Relaxed point defects in CsLaS2 (R-3m)

Each is one defect in a periodic cell, named by the atoms that it adds and removes. Nearby atoms may have rearranged, and its site needn't be the most stable one. Unless it was free, the lattice is the bulk crystal's, which may come from another functional.

One S vacancy (Cs12La12S23, charge +2), loosely relaxed in r2SCAN+rVV10:
47
Lattice="-8.6192 2.4882 -8.0318 -2.1548 -8.7085 -8.0318 -10.774 1.2441 8.0318" pbc="T T T"
La -10.769 -3.52 -12.216
S -8.681 -2.515 -10.551
S -6.521 -6.259 -10.548
S -12.862 -2.518 -10.538
Cs -17.239 -4.951 -8.059
Cs -4.338 -4.99 -8.049
Cs -6.492 -1.258 -8.05
Cs -10.744 -1.23 -8.04
Cs -8.622 2.489 -8.027
Cs -12.99 -4.936 -7.944
Cs -8.557 -4.938 -7.935
S -13.006 -0.039 -5.584
S -8.607 -7.466 -5.53
S -4.247 -7.497 -5.46
S -19.454 -3.762 -5.48
S -15.101 -3.746 -5.521
S -10.772 -3.717 -5.532
S -6.453 -3.72 -5.508
S -8.618 0.074 -5.458
La -10.975 1.132 -4.186
La -6.275 1.148 -4.188
La -15.029 -6.222 -3.992
La -10.752 -6.204 -4.012
La -6.452 -6.223 -4.005
La -17.256 -2.499 -4.005
La -12.958 -2.531 -3.996
La -8.622 -2.473 -4.004
La -4.315 -2.492 -3.974
La -15.137 1.247 -3.987
S -12.919 -4.975 -2.482
S -8.599 -4.963 -2.507
S -15.107 -1.256 -2.502
S -10.777 -1.184 -2.523
S -6.458 -1.168 -2.509
S -2.154 -1.242 -2.499
S -17.236 2.503 -2.48
S -12.88 2.463 -2.522
Cs -10.754 -3.742 -0.029
Cs -6.485 -3.741 -0.015
Cs -12.922 0.007 -0.041
Cs -4.283 0.023 -0.008
Cs -8.617 -0.07 0.089
S -15.023 1.208 2.449
S -8.641 -2.493 2.514
S -12.929 -2.418 2.45
S -10.756 1.258 2.491
La -10.75 -1.191 4.04

One Cs vacancy (Cs11La12S24, charge -1), loosely relaxed in r2SCAN+rVV10:
47
Lattice="-8.6192 2.4882 -8.0318 -2.1548 -8.7085 -8.0318 -10.774 1.2441 8.0318" pbc="T T T"
La -10.764 -3.742 -12.051
S -10.778 -6.223 -10.512
S -6.439 -6.232 -10.52
S -12.914 -2.468 -10.519
S -8.614 -2.466 -10.526
Cs -17.395 -4.981 -8.033
Cs -12.935 -4.955 -8.036
Cs -8.601 -4.968 -8.037
Cs -10.685 -1.106 -8.042
S -8.596 -7.459 -5.56
S -15.096 -3.727 -5.552
S -10.755 -3.717 -5.565
S -12.914 0.006 -5.558
S -4.319 -7.454 -5.47
S -19.38 -3.724 -5.481
S -6.464 -3.731 -5.545
S -8.612 -0.016 -5.467
La -15.071 -6.23 -4.027
La -10.775 -6.22 -4.026
La -6.456 -6.222 -4.003
La -17.244 -2.497 -4.003
La -12.916 -2.487 -4.041
La -8.621 -2.485 -4.002
La -4.292 -2.486 -4.041
La -15.073 1.249 -4.039
La -10.767 1.248 -4.017
La -6.464 1.26 -4.017
S -12.926 -4.955 -2.574
S -2.16 -1.248 -2.564
S -17.216 2.478 -2.577
S -8.623 -4.983 -2.487
S -10.782 -1.256 -2.478
S -15.075 -1.243 -2.499
S -6.437 -1.246 -2.494
S -12.943 2.487 -2.477
Cs -10.853 -3.87 -0.004
Cs -15.013 -3.847 -0.002
Cs -6.459 -3.731 -0.005
Cs -12.936 -0.006 -0.007
Cs -8.601 -0.02 -0.006
Cs -4.142 0.005 -0.007
Cs -17.3 0.115 -0.006
S -12.92 -2.507 2.478
S -8.621 -2.506 2.484
S -10.76 1.249 2.468
S -15.096 1.253 2.481
La -10.776 -1.23 4.008

One La vacancy (Cs12La11S24, charge -3), relaxed in r2SCAN+rVV10:
47
Lattice="-8.6192 2.4882 -8.0318 -2.1548 -8.7085 -8.0318 -10.774 1.2441 8.0318" pbc="T T T"
La -10.78 -3.735 -12.053
S -8.631 -2.536 -10.552
S -10.767 -6.222 -10.507
S -6.508 -6.213 -10.548
S -12.871 -2.486 -10.517
Cs -17.305 -4.955 -8.134
Cs -4.444 -4.963 -8.022
Cs -6.515 -1.373 -8.023
Cs -14.929 -1.16 -8.002
Cs -10.72 -1.123 -8.049
Cs -12.859 -5.005 -7.938
Cs -8.706 -5.031 -7.918
S -8.354 -7.597 -5.651
S -10.751 -3.445 -5.653
S -19.394 -3.736 -5.559
S -15.1 -3.729 -5.605
S -4.269 -7.481 -5.528
S -6.476 -3.743 -5.509
S -12.896 0.017 -5.475
S -8.607 0.036 -5.524
La -15.002 -6.212 -4.058
La -6.539 -6.232 -3.982
La -12.889 -2.565 -4.025
La -8.663 -2.557 -3.981
La -17.232 -2.491 -4.039
La -4.31 -2.496 -4.02
La -10.769 1.242 -4
La -6.463 1.235 -4.019
La -15.125 1.308 -4.018
S -15.11 -1.267 -2.56
S -6.429 -1.203 -2.488
S -2.143 -1.242 -2.535
S -13.188 -4.853 -2.385
S -10.773 -1.23 -2.444
S -17.257 2.195 -2.383
S -12.912 2.475 -2.442
S -8.358 -4.831 -2.343
Cs -12.839 -7.418 -0.119
Cs -10.785 -3.807 -0.104
Cs -13.081 -0.092 -0.038
Cs -4.174 -0.021 -0.017
Cs -8.605 0.066 0.094
S -11.033 1.09 2.335
S -8.619 -2.513 2.429
S -12.958 -2.537 2.482
S -15.137 1.233 2.484
La -10.721 -1.183 3.974

One interstitial S atom (Cs12La12S25, charge -2), relaxed in r2SCAN+rVV10:
49
Lattice="-8.6192 2.4882 -8.0318 -2.1548 -8.7085 -8.0318 -10.774 1.2441 8.0318" pbc="T T T"
La -10.787 -3.792 -11.944
S -6.464 -6.222 -10.507
S -8.622 -2.485 -10.509
S -12.926 -2.439 -10.51
S -10.897 -6.295 -10.401
Cs -8.655 -4.996 -7.992
Cs -4.334 -5.041 -8.041
Cs -21.477 -4.936 -7.967
Cs -17.263 -4.94 -8.002
Cs -12.956 -4.911 -8.002
Cs -10.773 -1.267 -8.014
Cs -15.036 -1.216 -8.025
Cs -6.53 -1.233 -8.041
S -6.447 -3.722 -5.571
S -8.551 -7.453 -5.501
S -4.335 -7.524 -5.508
S -19.397 -3.734 -5.459
S -15.098 -3.74 -5.539
S -10.73 -3.679 -5.503
S -12.957 -0.016 -5.511
S -8.68 0.008 -5.506
La -15.074 -6.331 -4.086
La -4.196 -2.424 -4.123
La -6.415 -6.18 -4.014
La -17.27 -2.508 -4.004
La -12.939 -2.535 -4.033
La -8.56 -2.469 -4.015
La -10.795 1.232 -4.01
La -15.13 1.256 -4.031
La -10.701 -6.175 -3.925
La -6.518 1.262 -3.912
S -12.927 -4.97 -2.481
S -15.119 -1.267 -2.537
S -10.749 -1.3 -2.524
S -6.422 -1.267 -2.48
S -17.233 2.488 -2.483
S -12.966 2.538 -2.524
S -8.5 -4.909 -2.446
S -2.124 -1.227 -2.197
Cs -12.942 -0.006 -0.392
Cs -10.755 -3.77 0.03
Cs -8.578 -0.057 0.033
Cs -4.33 0.013 0.016
S -12.953 -2.957 2.422
S -15.497 1.458 2.421
S -10.339 1.5 2.414
S -8.634 -2.498 2.494
S -12.897 0.015 2.606
La -10.865 -1.18 3.948

One interstitial Cs atom (Cs13La12S24, charge +1), relaxed in r2SCAN+rVV10:
49
Lattice="-8.6192 2.4882 -8.0318 -2.1548 -8.7085 -8.0318 -10.774 1.2441 8.0318" pbc="T T T"
La -10.795 -3.762 -12.021
S -6.503 -6.244 -10.563
S -8.656 -2.512 -10.567
S -10.807 -6.243 -10.482
S -12.934 -2.486 -10.49
Cs -4.359 -5.705 -8.169
Cs -7.114 -0.925 -8.169
Cs -17.238 -4.981 -8.017
Cs -8.604 -4.969 -8.027
Cs -21.484 -4.94 -7.998
Cs -12.873 -4.856 -7.998
Cs -15.138 -1.276 -7.992
Cs -10.888 -1.253 -7.985
S -8.586 -7.45 -5.527
S -4.321 -7.531 -5.476
S -19.424 -3.749 -5.521
S -15.084 -3.748 -5.53
S -10.746 -3.713 -5.529
S -6.466 -3.734 -5.502
S -12.951 -0.015 -5.511
S -8.68 0.021 -5.475
La -15.069 -6.219 -4.037
La -10.726 -6.193 -4.006
La -6.462 -6.209 -3.997
La -17.259 -2.504 -4.037
La -12.926 -2.504 -4.015
La -8.61 -2.496 -3.997
La -10.797 1.231 -3.999
La -6.495 1.24 -3.992
La -15.095 1.253 -4.016
La -4.296 -2.484 -3.849
S -15.101 -1.255 -2.576
S -12.897 -4.986 -2.513
S -8.6 -4.968 -2.475
S -10.752 -1.288 -2.509
S -6.464 -1.251 -2.461
S -17.23 2.52 -2.513
S -12.956 2.529 -2.509
S -2.115 -1.218 -2.43
Cs -12.227 0.405 -0.138
Cs -10.777 -3.731 0.013
Cs -4.375 -0.096 0.047
Cs -8.487 -0.014 0.035
Cs -15.033 -1.219 0.581
S -8.635 -2.483 2.504
S -12.901 -2.515 2.555
S -15.088 1.278 2.554
S -10.705 1.287 2.561
La -10.769 -1.229 3.993

One interstitial La atom (Cs12La13S24, charge +3), loosely relaxed in r2SCAN+rVV10:
49
Lattice="-8.6192 2.4882 -8.0318 -2.1548 -8.7085 -8.0318 -10.774 1.2441 8.0318" pbc="T T T"
La -10.822 -3.795 -12.075
S -6.51 -6.334 -10.626
S -8.739 -2.477 -10.63
S -10.784 -6.227 -10.545
S -12.93 -2.517 -10.509
Cs -4.376 -5.69 -8.24
Cs -7.113 -0.944 -8.24
Cs -8.631 -4.985 -8.063
Cs -21.47 -4.932 -8.007
Cs -17.216 -4.935 -8.044
Cs -12.884 -4.857 -7.997
Cs -15.153 -1.286 -7.954
Cs -10.907 -1.246 -7.957
S -6.294 -3.635 -5.697
S -8.575 -7.49 -5.505
S -4.326 -7.525 -5.527
S -19.382 -3.724 -5.507
S -10.774 -3.683 -5.508
S -8.677 0.017 -5.522
S -15.095 -3.692 -5.441
S -13.013 -0.051 -5.415
La -15.025 -6.213 -4.071
La -10.716 -6.186 -4.036
La -6.443 -6.235 -4.036
La -17.295 -2.525 -3.96
La -8.622 -2.467 -4.037
La -10.794 1.235 -4.031
La -6.538 1.238 -4.038
La -12.898 -2.522 -3.941
La -15.094 1.285 -3.941
La -4.276 -2.471 -3.615
S -8.548 -4.938 -2.562
S -12.9 -5.027 -2.532
S -10.702 -1.279 -2.528
S -6.49 -1.232 -2.48
S -17.267 2.537 -2.534
S -12.924 2.568 -2.524
S -2.075 -1.197 -2.439
S -15.095 -1.252 -2.01
Cs -12.286 0.369 -0.192
Cs -10.726 -3.735 -0.016
Cs -8.493 -0.021 0.035
Cs -4.377 -0.116 0.074
La -15.067 -1.236 0.86
S -13.067 -2.399 2.343
S -15.074 1.076 2.344
S -10.707 1.282 2.511
S -8.59 -2.52 2.594
La -10.739 -1.197 3.961

Cs in place of one La atom (Cs13La11S24, charge -2), relaxed in r2SCAN+rVV10:
48
Lattice="-8.6192 2.4882 -8.0318 -2.1548 -8.7085 -8.0318 -10.774 1.2441 8.0318" pbc="T T T"
La -10.768 -3.745 -12.052
S -10.773 -6.222 -10.498
S -6.509 -6.205 -10.547
S -12.859 -2.483 -10.519
S -8.629 -2.54 -10.548
Cs -17.268 -4.975 -8.087
Cs -10.72 -1.103 -8.069
Cs -12.896 -4.981 -7.981
Cs -8.666 -5.006 -7.974
Cs -4.459 -4.951 -7.997
Cs -6.514 -1.389 -8.002
Cs -14.915 -1.15 -7.988
S -8.287 -7.627 -5.67
S -10.748 -3.371 -5.673
S -19.391 -3.731 -5.572
S -15.093 -3.724 -5.588
S -4.259 -7.483 -5.524
S -6.479 -3.738 -5.491
S -12.891 0.023 -5.484
S -8.603 0.047 -5.524
La -15.079 -6.215 -4.059
Cs -10.773 -6.221 -4.02
La -6.462 -6.228 -3.981
La -17.241 -2.491 -4.047
La -12.916 -2.502 -4.02
La -8.631 -2.487 -3.978
La -4.306 -2.493 -4.019
La -10.764 1.244 -3.992
La -15.092 1.254 -4.02
La -6.469 1.256 -4.019
S -15.116 -1.269 -2.553
S -6.423 -1.192 -2.492
S -2.139 -1.239 -2.545
S -12.914 2.477 -2.451
S -13.256 -4.815 -2.366
S -10.775 -1.228 -2.444
S -17.261 2.123 -2.366
S -8.302 -4.796 -2.33
Cs -12.878 -7.438 -0.064
Cs -10.785 -3.763 -0.057
Cs -13.094 -0.097 -0.048
Cs -4.157 -0.026 -0.04
Cs -8.604 0.028 0.05
S -11.087 1.06 2.323
S -8.617 -2.506 2.44
S -12.964 -2.545 2.482
S -15.15 1.234 2.484
La -10.762 -1.248 3.974

La in place of one Cs atom (Cs11La13S24, charge +2), relaxed in r2SCAN+rVV10:
48
Lattice="-8.6192 2.4882 -8.0318 -2.1548 -8.7085 -8.0318 -10.774 1.2441 8.0318" pbc="T T T"
La -10.77 -3.742 -12.198
S -10.778 -6.221 -10.678
S -6.559 -6.18 -10.608
S -12.93 -2.574 -10.625
S -8.632 -2.593 -10.61
Cs -8.685 -5.014 -8.061
Cs -17.015 -4.995 -8.021
Cs -12.896 -5.038 -8.034
Cs -4.392 -4.832 -8.031
Cs -10.872 -1.45 -8.043
Cs -6.383 -1.385 -8.033
S -4.113 -7.587 -5.964
S -19.579 -3.837 -5.964
S -8.628 0.22 -5.952
S -6.445 -3.719 -5.511
S -13.002 -0.044 -5.504
S -8.705 -7.481 -5.431
S -15.011 -3.781 -5.437
S -10.83 -3.802 -5.436
La -10.752 1.259 -4.168
La -6.472 1.256 -4.166
La -6.492 -6.216 -4.072
La -17.212 -2.474 -4.072
La -8.632 -2.514 -4.072
La -12.918 -2.461 -3.972
La -4.34 -2.511 -3.968
La -15.053 1.235 -3.965
La -15.078 -6.236 -3.87
La -10.799 -6.235 -3.865
S -10.722 -1.179 -2.602
S -6.537 -1.202 -2.598
S -12.847 2.504 -2.601
S -8.547 -4.937 -2.536
S -15.104 -1.261 -2.527
S -12.925 -5.211 -2.067
S -1.964 -1.134 -2.056
S -17.432 2.605 -2.074
Cs -6.466 -3.734 -0.003
Cs -10.677 -3.529 0.009
Cs -12.865 0.036 0.028
Cs -4.537 0.017 -0.009
Cs -8.657 0.059 -0.001
S -12.916 -2.385 2.572
S -8.623 -2.403 2.595
S -14.989 1.2 2.576
S -10.771 1.245 2.642
La -10.784 -1.233 4.162
La -10.77 1.243 8.015
